Relaxed structures: amorphous Si93Al7 oxynitride with 34% N

A learned potential made each cell by melting and quenching, and DFT then relaxed it at 0 K.

A cell of the glass, with its volume free (Al3N21O41Si34), relaxed in r2SCAN+rVV10:
99
Lattice="11.2137 0 0 0 11.2137 0 0 0 11.2137" pbc="T T T"
N 7.49 2.059 0.15
Si 4.797 10.397 0.308
Si 5.449 5.336 0.769
N 4.789 2.009 1.05
O 8.87 4.572 0.955
O 5.207 8.954 1.018
O 8.452 10.678 0.951
Si 6.524 8.062 1.251
O 3.626 10.838 1.34
O 6.26 6.517 1.53
O 4.848 4.481 2.005
Si 4.417 2.914 2.323
Si 9.132 10.855 2.375
O 9.562 1.194 2.542
O 10.447 9.915 2.476
O 2.798 2.809 2.583
O 7.165 8.613 2.679
Al 3.659 10.167 2.891
O 0.186 2.93 3.321
Si 0.509 10.097 3.514
O 5.242 10.243 3.541
O 0.636 0.477 3.673
Si 10.655 1.57 3.691
Si 1.737 3.284 3.663
O 1.702 4.89 3.714
N 2.156 9.604 3.698
O 8.065 10.686 3.762
O 5.049 2.544 3.861
Si 6.667 9.613 3.892
O 2.266 7.185 4.577
O 0.022 9.087 4.734
Si 1.569 8.576 4.994
O 2.171 2.695 5.135
Si 1.772 5.744 5.06
N 9.859 1.36 5.169
Si 5.658 2.371 5.337
Al 8.301 0.487 5.363
O 6.544 0.919 5.528
O 6.902 3.423 5.53
N 6.623 9.318 5.585
O 0.302 6.013 5.725
O 10.936 3.601 6.141
O 2.846 5.022 6.069
O 4.454 7.721 6.177
Si 2.919 3.413 6.403
Si 10.26 2.208 6.581
N 4.455 2.591 6.621
N 8.906 5.152 6.646
O 6.838 6.725 6.568
Si 6.013 8.079 6.556
Si 10.603 5.09 6.699
N 1.67 8.514 6.714
Si 7.86 3.751 6.794
Al 6.416 10.717 6.864
O 8.257 10.964 7.073
O 8.732 2.451 7.187
Si 3.284 8.237 7.209
Si 7.754 5.932 7.634
N 3.831 9.801 7.608
O 10.529 9.906 7.663
O 2.047 3.289 7.776
O 5.562 0.477 7.943
N 11.07 1.624 7.943
Si 0.653 9.06 8.046
N 7.008 4.448 8.09
Si 4.564 1.708 8.164
O 11.089 5.319 8.213
N 6.263 8.759 8.283
Si 9.258 10.622 8.398
N 2.944 1.118 8.624
Si 1.458 2.016 8.615
O 4.52 4.984 8.811
N 3.741 7.557 8.753
O 8.169 6.875 8.869
O 0.363 7.758 8.935
Si 4.673 9.003 8.921
Si 2.983 10.662 8.855
O 1.456 10.138 8.964
Si 5.816 4.121 9.268
O 8.622 9.435 9.281
Si 0.531 6.204 9.425
Si 7.55 8.276 9.407
Si 10.285 1.997 9.513
N 5.331 2.511 9.467
O 2.074 5.711 9.537
Si 3.623 6.087 9.588
N 9.191 0.621 9.673
O 0.669 2.162 10.085
N 9.486 3.432 10.109
N 4.006 10.019 10.083
N 6.511 4.549 10.816
N 6.193 0.041 10.906
N 11.02 5.981 10.904
Si 7.894 0.449 10.965
Si 5.774 1.771 11.031
O 7.246 8.147 10.987
Si 7.977 3.616 11.126
Si 10.085 4.721 11.079
O 4.272 6.075 11.093

A cell of the glass, with its volume free (Al2N22O42Si36), relaxed in r2SCAN+rVV10:
102
Lattice="10.9419 0 0 0 10.9419 0 0 0 10.9419" pbc="T T T"
Si 2.871 0.224 0.018
O 10.833 5.29 0.081
O 5.005 6.123 0.384
Si 9.785 2.153 0.539
Si 2.706 3.134 0.452
Si 5.319 4.557 0.571
O 1.402 0.166 0.711
N 6.917 10.87 0.662
Si 9.414 5.126 0.807
Si 5.584 9.877 0.885
N 3.961 10.421 1.038
O 3.921 3.99 1.118
N 9.762 0.701 1.388
O 10.697 9.065 1.368
Si 7.618 2.999 1.627
Si 0.161 10.604 1.635
N 1.589 2.788 1.655
N 9.395 3.481 1.772
N 6.572 4.332 1.76
N 9.126 6.345 1.847
Al 9.542 8.109 2.185
Al 7.961 0.089 2.28
O 8.059 9.099 2.347
N 5.485 9.317 2.512
O 7.33 1.78 2.554
O 6.434 6.924 2.661
Si 3.961 10.02 2.689
Si 6.518 5.402 3.121
Si 6.727 8.432 3.123
Si 1.951 2.756 3.214
O 2.652 9.223 3.244
O 0.518 10.675 3.252
Si 9.245 5.998 3.524
O 4.173 0.386 3.633
Si 10.069 3.299 3.554
O 10.358 4.859 3.843
O 3.396 2.993 3.873
O 5.15 5.022 3.918
O 7.846 5.276 4.037
N 9.628 7.543 3.972
N 7.636 0.123 4.23
N 0.612 2.603 4.234
Si 1.528 9.892 4.259
O 8.862 2.657 4.401
O 6.153 2.717 4.507
Si 4.803 3.548 4.491
Si 7.487 1.737 4.734
O 6.969 8.495 4.722
Si 3.937 0.059 5.229
O 2.295 10.926 5.246
N 0.761 8.837 5.318
Si 10.086 8.25 5.391
O 4.445 9.426 5.413
Si 7.639 9.85 5.404
O 9.135 9.455 5.874
Si 0.805 2.819 5.979
O 4.264 3.963 6.03
O 1.267 4.38 6.062
N 4.624 1.171 6.225
O 2.121 6.689 6.429
N 7.711 1.739 6.523
O 9.22 4.503 6.522
O 2.112 2.173 6.67
N 5.487 7.036 6.739
N 10.487 7.176 6.702
Si 1.129 7.925 6.69
Si 5.296 8.862 6.686
Si 3.708 2.343 6.849
O 10.434 2.347 6.813
N 6.67 9.996 6.838
Si 8.895 2.933 7.005
Si 4.656 5.402 6.999
Si 1.745 5.336 7.276
Si 9.798 5.787 7.396
O 6.081 4.846 7.606
Si 7.006 0.566 7.697
Si 6.72 6.363 7.834
O 3.287 5.241 7.89
O 8.331 6.373 7.921
O 4.362 9.233 7.946
O 1.696 8.638 8.022
O 4.045 2.843 8.309
N 0.319 5.162 8.358
O 8.346 3.273 8.517
Si 3.064 8.941 8.841
O 8.201 0.266 8.904
N 5.996 1.109 9.094
O 6.226 6.863 9.263
Si 4.826 2.257 9.578
O 2.765 10.319 9.594
O 3.538 7.652 9.743
Si 7.555 3.594 9.857
Si 0.474 4.302 9.879
Si 7.293 0.728 10.206
N 5.837 3.603 10.174
O 2.028 4.017 10.177
O 10.632 2.838 10.255
Si 5.056 7.325 10.263
N 3.509 1.803 10.638
O 8.294 4.868 10.567
O 5.701 8.682 10.779
N 8.028 2.28 10.933

A cell of the glass, with its volume free (Al3N21O41Si34), relaxed in r2SCAN+rVV10:
99
Lattice="10.503 0 0 0 10.503 0 0 0 10.503" pbc="T T T"
Si 7.114 2.377 0.013
O 7.898 3.799 0.044
O 5.708 9.427 0.032
Si 7.303 9.986 0.238
N 4.388 4.509 0.92
Si 8.479 5.088 0.863
O 4.294 0.969 0.975
Al 5.508 5.948 1.295
O 6.606 2.181 1.534
O 1.06 6.665 1.455
Si 0.267 3.279 1.615
N 7.301 6.025 1.644
O 9.766 4.571 1.706
O 7.923 10.351 1.678
Si 5.237 1.569 2.18
N 1.91 3.293 2.172
O 9.264 7.898 2.219
Si 3.475 3.941 2.339
Si 0.381 7.693 2.502
O 1.293 9.037 2.49
N 4.779 6.913 2.577
Si 7.807 7.24 2.76
O 4.372 2.687 2.933
N 10.331 2.285 3.016
N 6.823 8.652 3.222
O 3.935 9.369 3.237
Si 7.351 10.313 3.221
O 5.902 0.578 3.273
O 2.215 0.809 3.364
Si 1.495 2.246 3.518
Si 5.134 8.289 3.469
Si 2.375 9.722 3.509
O 8.002 3.516 3.811
N 3.345 4.952 3.76
Si 4.688 5.993 4.011
O 0.391 7.067 3.975
O 5.924 4.949 4.121
Si 9.06 2.329 4.185
N 8.167 6.389 4.21
N 8.448 0.614 4.342
Si 7.441 4.834 4.648
Si 9.546 7.147 4.878
N 4.983 7.416 5.007
O 2.019 9.245 5.016
N 1.81 2.905 5.108
Si 2.862 4.263 5.27
O 9.372 8.715 5.355
Si 9.264 10.331 5.688
N 9.629 2.88 5.759
N 0.336 0.592 5.953
O 9.861 6.016 5.953
O 2.064 5.459 6.056
O 4.203 4.162 6.168
Si 0.661 2.286 6.305
N 7.3 4.333 6.324
Si 1.711 10.137 6.344
Si 4.787 8.16 6.515
O 5.11 9.745 6.514
O 2.962 0.677 6.569
O 3.223 7.829 6.84
O 5.413 1.865 6.936
Al 5.661 3.575 6.851
Si 8.71 3.627 6.998
O 8.371 10.471 7.084
Si 4.471 0.603 7.192
Si 2.383 6.519 7.203
Si 9.996 6.158 7.508
O 1.377 9.36 7.684
O 0.94 6.812 7.84
O 8.264 2.448 8.038
N 0.978 2.617 8.022
O 8.969 7.296 8.016
N 5.575 7.562 7.979
N 9.712 4.602 8.066
Si 8.556 0.899 8.407
O 3.3 5.882 8.393
O 5.304 4.609 8.684
Si 4.831 6.191 8.699
O 4.304 0.346 8.802
O 10.041 0.517 8.974
Si 0.422 3.936 9.088
Si 0.76 1.515 9.41
Al 1.544 9.235 9.381
Si 6.117 8.184 9.538
Si 9.077 7.58 9.597
O 5.75 2.579 9.711
O 3.305 2.691 9.69
N 7.627 0.869 9.84
O 1.169 5.257 9.811
N 7.771 8.548 9.913
N 1.922 0.432 10.02
Si 3.504 1.058 10.043
Si 4.581 3.65 9.964
O 2.474 7.825 9.973
O 0.099 8.101 9.989
O 5.411 6.764 10.181
O 9.094 6.131 10.279
N 0.226 2.826 10.425
Si 1.294 6.798 10.372

A cell of the glass, with its volume free (Al3N21O41Si34), relaxed in r2SCAN+rVV10:
99
Lattice="10.9009 0 0 0 10.9009 0 0 0 10.9009" pbc="T T T"
O 0.742 2.034 0.046
Si 4.773 1.264 0.069
O 3.312 2.012 0.153
N 2.028 10.486 0.199
Si 10.345 2.895 0.454
O 9.18 1.747 0.693
N 3.315 7.902 0.724
N 7.653 7.218 0.821
Si 6.864 8.767 0.809
Si 9.277 0.122 0.959
N 7.731 10.28 1.13
N 5.108 0.749 1.633
Si 1.349 10.498 1.777
O 10.484 3.563 1.915
N 10.499 10.57 2.067
Si 2.659 7.582 2.158
N 5.859 9.004 2.183
Si 6.377 10.662 2.183
O 1.561 6.341 2.382
Si 8.281 6.758 2.423
O 1.455 8.873 2.386
N 8.29 5.054 2.772
Al 3.798 1.146 2.946
N 9.874 7.389 2.9
N 2.06 0.569 2.962
Al 10.618 9.047 3.007
Si 9.624 4.062 3.178
Si 0.319 6.395 3.41
O 3.846 2.805 3.492
N 6.914 6.962 3.54
N 3.795 7.413 3.492
Si 5.494 7.99 3.491
O 7.02 0.144 3.613
O 5.53 4.757 3.873
O 10.715 4.993 3.991
Si 7.045 5.324 3.977
O 9.069 2.849 4.112
O 4.486 0.368 4.385
Si 4.98 3.349 4.437
Al 1.316 0.311 4.562
O 1.228 7.289 4.649
O 0.457 9.637 4.688
Si 6.002 0.646 4.803
N 6.323 2.344 4.8
Si 3.028 6.908 4.954
O 5.543 8.704 4.951
Si 7.861 2.966 5.234
O 7.617 4.6 5.356
N 2.707 5.437 5.488
Si 0.597 8.368 5.756
O 10.011 7.789 5.914
O 4.369 3.56 6.014
O 1.198 0.894 6.131
O 3.385 7.998 6.104
O 9.119 10.3 6.231
N 6.497 10.779 6.236
Si 6.222 9.084 6.343
O 7.572 8.184 6.492
N 8.334 2.086 6.617
Si 2.798 4.31 6.595
O 1.593 3.27 6.845
Si 9.024 8.751 6.76
Si 7.963 0.41 6.938
O 3.481 10.336 7.217
N 1.264 8.514 7.309
Si 1.154 1.815 7.455
Si 2.997 8.788 7.472
Si 4.808 3.355 7.641
O 4.654 1.767 7.705
O 9.639 4.3 7.741
O 5.487 8.611 7.696
Si 9.196 2.748 7.932
O 10.571 1.89 8.127
O 3.566 4.313 8.075
Si 3.733 0.596 8.319
O 6.178 3.834 8.287
N 9.649 8.692 8.381
N 7.959 0.099 8.564
Si 0.285 7.911 8.643
N 2.167 1.206 8.709
O 0.12 6.289 8.675
Si 9.883 5.201 9.08
N 3.483 8.434 9.086
Si 5.204 8.159 9.242
Si 9.116 10.081 9.152
O 8.279 2.773 9.277
O 8.56 6.076 9.411
O 5.93 6.703 9.531
O 4.478 0.2 9.715
Si 6.841 3.345 9.722
O 0.98 8.345 10.009
O 10.244 4.179 10.322
O 6.076 9.03 10.311
Si 2.019 1.199 10.433
O 5.921 2.254 10.416
Si 7.244 6.172 10.362
Si 2.501 8.783 10.509
O 9.899 10.352 10.484
O 6.945 4.613 10.734

A cell of the glass, with its volume free (Al2N22O42Si36), relaxed in r2SCAN+rVV10:
102
Lattice="10.9573 0 0 0 10.9573 0 0 0 10.9573" pbc="T T T"
N 3.015 9.807 0.136
Si 6.734 2.747 0.48
O 8.992 5.056 0.543
O 9.612 9.829 0.51
Si 2.319 8.239 0.697
Si 7.47 5.402 0.924
N 5.712 8.391 0.93
N 0.761 0.365 1.008
O 7.189 1.312 1.11
Si 10.907 1.879 1.091
Si 4.353 9.485 1.212
N 0.759 8.324 1.286
Si 10.899 9.858 1.436
O 3.556 3.838 1.464
O 6.736 4.047 1.459
O 3.379 8.39 2.047
N 4.909 10.805 2.052
N 7.491 6.519 2.207
Si 6.172 7.548 2.331
Si 6.479 0.586 2.351
O 2.704 1.516 2.656
N 10.834 2.299 2.758
O 3.5 5.956 2.85
Si 3.278 4.415 2.964
Si 0.211 8.019 2.993
O 10.515 9.573 2.999
Si 4.165 0.987 3.146
O 7.617 10.642 3.07
N 5.733 1.752 3.328
O 9.907 7.011 3.256
O 1.795 3.865 3.418
O 9.108 4.544 3.395
Si 1.487 2.27 3.489
Si 8.602 6.118 3.504
Al 3.405 7.423 3.749
Si 9.803 3.175 3.85
N 5.44 7.779 3.766
N 1.482 7.666 3.956
O 4.18 3.806 4.179
Si 7.823 10.366 4.675
O 7.668 6.351 4.809
N 4.04 0.767 4.851
O 1.482 1.559 4.923
O 7.728 8.792 4.89
Si 5.629 1.426 5.018
Si 6.601 7.62 5.028
O 2.042 9.93 5.061
N 9.66 2.618 5.324
O 9.196 10.878 5.331
O 6.613 0.207 5.411
Si 2.525 0.418 5.515
Si 1.807 8.335 5.481
N 3.274 7.511 5.646
Si 4.598 3.98 5.736
N 5.884 2.828 5.93
O 5.047 5.474 6.065
Si 9.516 1.257 6.272
N 5.83 7.78 6.527
O 3.293 3.796 6.724
Si 4.37 6.849 6.687
N 0.759 8.389 6.803
O 8.012 4.418 6.878
O 2.468 0.533 7.107
Si 7.196 3.02 7.07
O 10.1 6.261 7.202
N 10.741 0.584 7.27
N 8.109 1.536 7.29
Al 10.806 9.754 7.541
O 7.456 9.629 7.603
Si 8.766 5.542 7.785
Si 6.805 8.136 7.828
Si 1.214 1.098 7.988
Si 0.134 7.312 7.982
O 7.791 6.838 8.071
O 1.412 2.689 8.181
Si 2.914 3.306 8.219
O 3.804 6.552 8.206
Si 7.586 0.193 8.272
O 6.285 3.263 8.395
O 3.938 2.065 8.502
O 1.239 6.392 8.78
O 6.153 0.647 8.919
N 10.29 8.617 8.892
O 9.36 4.699 9.036
Si 5.429 2.092 9.096
O 5.821 8.217 9.145
O 1.375 0.201 9.348
Si 2.739 6.07 9.354
O 8.674 10.762 9.407
N 3.065 4.34 9.634
Si 9.201 9.314 9.993
O 7.907 2.996 10.361
Si 9.306 3.85 10.406
O 8.034 8.27 10.408
Si 6.528 7.746 10.503
N 5.214 2.603 10.705
O 6.566 6.125 10.727
O 2.829 6.993 10.731
Si 2.081 0.314 10.811
N 10.538 2.824 10.829
O 2.714 1.815 10.913
Si 3.611 3.212 10.945

A cell of the glass, with its volume free (Al3N21O41Si34), relaxed in r2SCAN+rVV10:
99
Lattice="10.7848 0 0 0 10.7848 0 0 0 10.7848" pbc="T T T"
O 4.052 4.442 0.182
O 9.037 5.051 0.257
N 6.433 4.264 0.446
O 4.587 1.756 0.573
Si 5.642 8.62 0.71
O 1.056 9.998 0.67
Si 5.02 3.286 0.849
O 9.61 7.679 0.831
O 9.139 2.199 1.234
Si 2.09 8.893 1.183
Si 7.852 4.807 1.275
O 3.281 9.706 2.027
O 7.334 6.236 2.066
N 6.428 8.747 2.112
Si 10.237 7.667 2.293
N 1.2 7.933 2.333
O 4.909 3.331 2.466
Si 9.167 2.699 2.774
N 8.115 4.012 2.759
Si 7.475 7.781 2.907
O 10.069 6.185 3.078
O 10.719 2.976 3.29
O 2.405 3.976 3.347
N 9.097 8.527 3.329
Si 3.992 4.038 3.53
Si 3.415 10.275 3.543
Al 7.076 5.187 3.715
O 8.638 1.523 3.752
O 4.809 5.423 3.923
Si 1.787 7.791 3.949
O 4.883 10.566 4.134
N 2.476 0.851 4.166
Si 1.057 3.593 4.27
O 10.743 10.396 4.331
O 2.75 6.57 4.361
N 7.156 6.914 4.38
N 2.489 9.197 4.47
Si 10.366 6.194 4.674
Si 9.475 9.464 4.753
O 4.307 3.079 4.87
O 0.469 7.553 4.885
O 0.461 4.912 4.971
Si 1.445 10.458 4.968
Si 8.059 1.11 5.186
O 6.777 4.295 5.189
Si 4.101 6.303 5.182
N 8.013 10.202 5.305
N 6.431 1.532 5.392
Si 2.999 1.952 5.361
Si 5.227 0.351 5.629
N 1.663 2.871 5.698
Si 5.911 3.093 5.694
O 4.805 7.63 5.701
Si 7.809 7.01 5.862
N 9.265 6.213 5.997
O 8.947 1.773 6.382
O 3.954 5.324 6.448
N 3.972 1.203 6.516
N 9.752 9.098 6.586
O 5.539 9.937 6.613
O 1.346 10.304 6.57
Si 8.122 9.52 6.928
N 7.159 8.015 7.028
Si 5.456 8.391 6.983
O 5.636 3.213 7.26
Al 1.462 3.403 7.469
O 9.001 4.117 7.49
Si 9.73 5.526 7.536
Si 0.449 9.252 7.458
O 0.661 5.213 7.72
O 1.131 7.793 7.725
Si 9.346 2.55 7.767
Si 4.482 2.2 7.878
O 0.142 2.476 8.048
Si 3.921 4.982 8.079
O 7.626 10.44 8.138
N 3.222 3.389 8.165
O 4.567 8.253 8.298
Si 1.382 6.488 8.678
O 9.276 6.526 8.684
O 5.37 5.229 8.811
N 3.039 6.243 8.846
O 0.461 9.967 8.901
N 5.391 1.212 8.989
N 8.414 2.042 9.089
Si 7.141 0.835 9.175
Si 3.891 7.581 9.64
O 2.693 0.543 9.881
Si 1.092 0.092 10.091
O 0.698 6.403 10.099
Si 4.368 0.506 10.268
O 10.68 1.144 10.38
Al 9.784 6.454 10.382
Si 5.357 5.382 10.452
Si 9.091 1.448 10.595
O 2.724 8.208 10.625
N 4.97 9.787 10.589
O 7.772 0.394 10.664
N 5.18 7.081 10.724
